Relaxed surfaces of Sr4In5Ta2La5O24 (P1)

Miller indices refer to the conventional cell with roughly a = 8.3 Å, b = 8.3 Å, c = 8.3 Å, alpha = 89.6°, beta = 89.6°, gamma = 87.5°. A slab's termination, or an adsorbate's site, needn't be the most stable one. Unless it was free, the lattice is the bulk crystal's, which may come from another functional.

A (011) slab (10 In, 10 La, 48 O, 8 Sr and 4 Ta atoms), relaxed in r2SCAN with the first 32 atoms held:
80
Lattice="8.2638 0 0 0.2751 11.6847 0 0 0 26.961" pbc="T T F"
O 6.675 11.627 11.524
La 6.247 2.716 11.851
O 6.3 6.602 11.898
In 4.328 0.036 12.039
In 0.206 0.06 12.04
Sr 2.117 2.761 11.982
Sr 0.341 5.84 12.045
Ta 4.46 5.881 12.045
La 6.877 8.985 12.103
O 2.652 5.21 12.242
La 2.653 9.048 12.217
O 2.265 0.016 12.566
O 8.056 1.867 13.103
O 5.129 4.365 13.224
O 4.858 9.852 13.162
O 0.786 7.875 13.262
O 4.117 7.01 13.699
O 4.907 1.258 13.756
O 8.234 10.409 13.82
O 0.217 4.864 14.165
O 2.477 3.037 14.417
La 2.351 5.599 14.831
O 6.808 8.267 14.939
O 2.441 9.358 14.917
Sr 2.599 0.212 14.996
In 0.37 2.966 14.958
In 4.501 2.968 14.984
Sr 6.388 5.763 14.963
Ta 0.502 8.808 14.981
In 4.627 8.806 14.974
La 6.666 0.301 15.127
O 6.521 2.927 15.633
O 8.034 4.434 8.051
O 0.287 10.73 8.15
O 4.003 0.967 8.17
O 4.759 6.809 8.187
O 2.515 8.952 8.55
Sr 2.556 5.975 8.933
La 2.425 11.407 8.87
Sr 6.476 11.583 9.033
O 2.167 3.436 9.119
In 0.418 8.924 9.096
In 4.227 2.725 9.175
Ta 0.181 3.059 9.229
La 6.572 6.013 9.161
In 4.439 8.594 9.236
O 6.548 2.412 9.26
O 6.506 8.825 9.639
O 0.449 6.948 9.709
O 0.704 1.288 10.107
O 4.82 4.69 10.385
O 4.062 10.393 10.392
O 8.147 3.926 10.821
O 3.751 7.349 10.903
O 0.746 9.838 11.048
O 4.165 1.904 11.067
O 0.473 1.124 15.987
O 4.169 4.773 16.014
O 0.992 7.268 16.069
O 5.054 10.629 16.099
O 8.349 9.914 16.562
O 3.849 1.562 16.775
O 0.831 4.252 16.841
O 4.526 7.716 16.826
O 6.712 5.907 17.598
La 6.72 8.539 17.713
Ta 4.798 11.518 17.742
O 6.234 0.786 17.805
In 4.587 5.73 17.841
In 0.586 6.081 17.876
Sr 2.482 8.64 17.89
La 6.868 3.148 17.976
La 2.543 3.183 18.086
Sr 0.348 0.118 18.236
O 2.965 11.157 18.152
O 2.603 5.933 18.406
O 4.78 3.865 18.782
O 0.318 7.915 18.808
O 5.462 10.133 18.828
O 0.599 2.37 18.959

A (011) slab (10 In, 10 La, 48 O, 8 Sr and 4 Ta atoms), relaxed in r2SCAN with the first 32 atoms held:
80
Lattice="8.2638 0 0 0.2751 11.6847 0 0 0 27.0931" pbc="T T F"
O 2.477 3.037 11.534
La 2.351 5.599 11.948
O 2.441 9.358 12.034
Sr 2.599 0.212 12.113
In 0.37 2.966 12.075
In 4.501 2.968 12.1
Sr 6.388 5.763 12.08
O 6.808 8.267 12.055
Ta 0.502 8.808 12.098
In 4.627 8.806 12.091
La 6.666 0.301 12.244
O 6.521 2.927 12.75
O 0.505 1.094 12.946
O 0.992 7.237 13.215
O 4.084 4.672 13.336
O 5.133 10.625 13.394
O 8.331 9.831 13.699
O 3.894 1.587 13.864
O 4.494 7.737 13.881
O 0.847 4.063 14.006
O 6.731 5.818 14.519
La 6.578 8.592 14.846
O 6.355 0.793 14.894
Sr 0.396 0.03 15.041
Ta 4.516 0.072 15.04
In 0.537 5.936 15.035
In 4.659 5.912 15.035
Sr 2.448 8.637 14.978
La 6.933 3.175 15.098
La 2.709 3.239 15.213
O 2.983 11.085 15.238
O 2.595 5.892 15.562
O 8.26 3.575 8.076
O 4.361 2.016 8.237
O 3.919 7.6 8.261
O 0.6 9.682 8.274
O 6.644 11.346 8.684
Sr 0.394 5.746 8.816
Sr 2.182 2.792 9.039
La 6.425 2.84 8.995
O 6.34 6.526 8.988
In 4.426 0.217 9.218
O 2.78 5.233 9.222
In 0.424 11.587 9.185
Ta 4.461 6.146 9.333
La 6.858 8.97 9.273
La 2.54 9.092 9.373
O 2.56 11.637 9.471
O 8.026 1.628 10.298
O 5.127 4.442 10.349
O 4.801 9.877 10.255
O 0.798 7.773 10.414
O 4.147 7.019 10.971
O 8.254 10.356 10.958
O 4.829 1.151 11.076
O 0.251 4.827 11.109
O 4.905 3.991 15.97
O 8.446 7.776 16.025
O 0.81 2.01 16.22
O 5.534 10.295 16.183
O 4.164 1.282 16.729
O 5.178 7.22 16.684
O 8.231 4.591 16.897
O 0.553 10.649 17.366
O 2.778 8.814 17.588
Ta 0.565 2.854 17.846
O 2.419 3.539 17.782
O 6.838 2.487 17.909
In 4.747 3.157 17.878
In 4.85 9.027 17.869
La 2.719 11.531 17.922
Sr 2.836 6.069 18.045
In 0.598 8.661 17.956
La 6.84 6.192 18.172
Sr 6.744 11.643 18.151
O 6.763 8.624 18.543
O 4.983 4.911 18.872
O 0.707 6.822 18.873
O 4.565 10.831 18.907
O 0.956 1.469 19.004

A (010) slab (10 In, 10 La, 48 O, 8 Sr and 4 Ta atoms), relaxed in r2SCAN with the first 38 atoms held:
80
Lattice="8.2638 0 0 -0.0557 8.2648 0 0 0 32.2367" pbc="T T F"
O 0.786 0.483 12.179
La 6.877 2.087 12.153
La 2.653 2.051 12.279
O 4.858 1.943 13.515
O 6.675 4.356 13.626
O 6.752 7.83 13.637
O 0.937 6.282 13.719
In 4.571 8.184 14.045
In 0.481 4.072 14.073
In 4.603 4.056 14.055
Ta 0.447 8.18 14.051
O 2.441 0.348 14.398
O 8.234 1.866 14.374
O 2.54 3.667 14.411
O 4.438 6.159 14.543
La 6.522 6.073 15.829
O 0.011 7.761 15.904
Sr 2.392 6.012 15.954
O 5.182 3.693 16.132
O 0.067 4.586 16.105
O 5.133 0.271 16.255
Sr 2.874 2.076 16.259
La 6.941 2.045 16.414
O 0.78 2.103 17.472
O 2.752 4.473 17.861
O 2.927 7.547 17.878
O 5.404 6.255 17.967
In 0.645 4.038 18.191
In 4.776 4.022 18.21
Sr 0.616 8.131 18.187
Ta 4.735 8.16 18.217
O 4.169 1.797 18.467
O 6.63 0.506 18.627
O 6.796 3.531 18.638
O 0.492 5.936 18.984
La 2.626 5.979 19.975
Sr 6.663 6.001 20.184
O 4.392 7.777 20.182
O 4.74 3.631 7.91
O 4.693 0.529 8.104
Sr 2.764 2.266 8.225
La 6.299 2.196 8.307
O 0.384 2.297 8.725
Sr 0.233 8.143 9.64
O 2.395 4.395 9.679
O 2.523 8.011 9.784
In 4.482 4.268 9.911
O 4.865 6.373 9.897
Ta 4.422 8.23 9.925
In 0.383 4.06 9.986
O 6.379 0.586 10.322
O 4.05 2.002 10.332
O 6.559 3.651 10.292
O 0.182 6.035 10.576
La 2.361 6.166 11.614
Sr 6.375 6.096 11.883
O 0.719 3.43 12.023
O 4.065 4.499 12.02
O 4.053 7.92 11.982
O 4.43 4.443 20.288
La 7.246 2.014 20.45
O 1.11 3.464 20.389
O 1.137 0.433 20.465
La 2.955 2.001 20.565
O 5.177 1.931 21.785
O 1.139 6.243 22.013
O 7.068 7.805 22.049
O 6.94 4.395 22.128
In 4.911 8.138 22.227
In 4.911 4.049 22.307
Ta 0.924 0.006 22.428
In 0.838 3.905 22.509
O 2.86 0.193 22.59
O 0.399 1.836 22.59
O 2.953 3.881 22.763
O 4.865 6.236 23.211
La 7.239 6.11 23.938
Sr 2.552 6.048 24.094
O 0.622 7.679 24.246
O 0.555 4.69 24.42

A (001) slab (10 In, 10 La, 48 O, 8 Sr and 4 Ta atoms), relaxed in r2SCAN with the first 38 atoms held:
80
Lattice="8.2638 0 0 0.3308 8.3117 0 0 0 30.8778" pbc="T T F"
La 6.602 2.295 12.024
Sr 2.599 6.401 12.01
La 6.666 6.556 12.04
La 2.378 2.421 12.06
O 4.583 3.658 12.16
O 7.958 4.517 12.232
O 3.564 0.299 12.276
O 6.025 0.467 13.565
O 0.511 2.331 13.629
O 2.166 4.55 13.75
O 4.857 6.408 13.815
Sr 0.066 0.031 14.208
Ta 4.185 0.061 14.178
Ta 0.227 4.206 14.184
In 4.352 4.2 14.181
O 3.842 2.028 14.55
O 6.533 3.794 14.537
O 8.055 6.062 14.592
O 2.708 8.037 14.793
O 0.717 3.886 16.085
O 5.184 8.134 16.085
O 4.219 4.711 16.202
La 2.076 1.832 16.348
Sr 6.113 2.041 16.325
La 6.302 5.998 16.28
Sr 2.173 6.122 16.341
O 8.206 0.841 16.397
O 8.112 6.283 17.766
O 2.533 8.039 17.868
O 3.809 2.158 17.985
O 6.456 3.805 18.011
In 0.095 0.06 18.3
In 4.226 0.08 18.317
In 4.384 4.236 18.309
In 0.262 4.254 18.292
O 2.32 4.595 18.695
O 4.963 6.315 18.658
O 6.246 0.51 18.804
O 8.19 0.613 7.936
O 0.742 3.847 7.943
O 4.322 4.716 7.935
O 5.024 8.156 7.927
Sr 6.13 1.841 8.213
La 1.8 1.893 8.226
Sr 2.166 5.885 8.206
La 6.053 6.195 8.15
O 7.973 6.224 9.484
O 2.437 7.899 9.568
O 3.662 2.129 9.743
O 6.398 3.623 9.844
In 0.171 4.21 10.015
In 4.346 4.163 10.029
In 0.357 8.249 9.97
In 4.104 0.066 10.05
O 6.196 0.499 10.444
O 2.269 4.59 10.414
O 4.928 6.28 10.375
O 0.584 2.094 10.474
O 0.485 7.621 11.941
O 0.54 2.219 18.902
O 4.686 3.62 20.299
Sr 2.548 6.433 20.326
La 2.405 2.507 20.357
O 8.241 4.788 20.424
La 6.685 6.688 20.385
O 0.531 7.875 20.391
O 3.541 0.335 20.469
La 6.694 2.204 20.463
O 4.744 6.417 21.866
O 6.127 0.247 22.02
O 0.476 2.386 21.966
O 2.296 4.426 21.978
Ta 0.266 4.375 22.233
Ta 4.154 0.228 22.262
In 4.514 4.316 22.257
O 6.617 3.949 22.446
O 4.105 2.12 22.488
Sr 0.293 0.056 22.888
O 8.425 6.007 23.058
O 3.01 8.104 23.257

A (01-1) slab (10 In, 10 La, 48 O, 8 Sr and 4 Ta atoms), relaxed in r2SCAN with the first 32 atoms held:
80
Lattice="8.2638 0 0 0.3865 11.7579 0 0 0 27.1264" pbc="T T F"
O 6.355 11.623 11.418
La 6.666 8.97 11.894
Sr 2.599 8.839 11.983
Ta 4.13 0.007 12.139
In 0.206 5.881 12.118
In 4.328 5.88 12.142
Sr 0.01 0.007 12.181
O 6.4 5.365 12.233
O 2.265 6.407 12.165
Sr 6.057 2.925 12.274
La 2.021 2.792 12.437
O 2.321 0.201 12.812
O 8.15 2.122 13.169
O 4.857 10.113 13.262
O 3.754 4.174 13.372
O 7.958 7.654 13.464
O 4.798 1.178 13.662
O 0.516 4.842 13.985
O 4.583 6.993 14.017
O 8.055 10.413 14.057
O 2.166 8.745 14.52
La 2.378 6.043 14.815
La 6.602 5.928 14.878
O 2.146 2.364 14.997
In 4.17 2.93 15.069
In 8.303 2.904 15.071
O 6.191 3.579 15.113
In 4.352 8.799 15.073
Ta 8.491 8.806 15.072
La 6.302 11.553 15.303
Sr 2.173 11.685 15.259
O 6.533 8.76 15.612
O 8.296 4.613 8.226
O 4.716 6.734 8.202
O 0.616 10.723 8.201
O 4.385 0.918 8.324
O 2.057 2.693 8.798
La 2.137 0.075 8.987
La 6.817 11.746 9.073
Sr 2.303 5.928 9.2
O 2.432 8.378 9.162
In 4.495 8.563 9.162
In 0.387 8.893 9.205
O 6.416 9.407 9.213
In 4.223 2.719 9.316
Ta 0.234 3.136 9.329
La 6.257 5.69 9.346
O 6.492 2.944 9.482
O 0.22 1.184 9.911
O 4.168 4.601 10.207
O 8.111 6.993 10.164
O 3.855 10.653 10.561
O 0.621 4.075 10.887
O 4.864 7.617 11.016
O 3.815 1.713 11.127
O 0.476 9.7 11.098
O 0.446 7.063 16.022
O 4.208 10.604 16.028
O 7.779 1.091 16.064
O 3.539 4.648 16.306
O 0.695 9.945 16.593
O 3.766 7.373 16.651
O 4.524 1.61 16.795
O 0.159 3.994 16.916
O 6.022 6.078 17.729
Sr 2.111 2.714 17.834
La 6.408 2.884 17.771
Ta 4.148 5.641 17.832
O 6.539 11.241 17.819
In 8.154 0.071 17.946
O 1.979 0.269 17.857
In 4.402 11.487 17.963
La 2.284 8.72 18.192
Sr 6.383 8.789 18.163
Sr 0.219 6 18.333
O 4.395 3.998 18.719
O 2.685 6.29 18.814
O 7.995 1.889 18.927
O 0.288 8.248 19.01
O 4.198 9.722 18.98
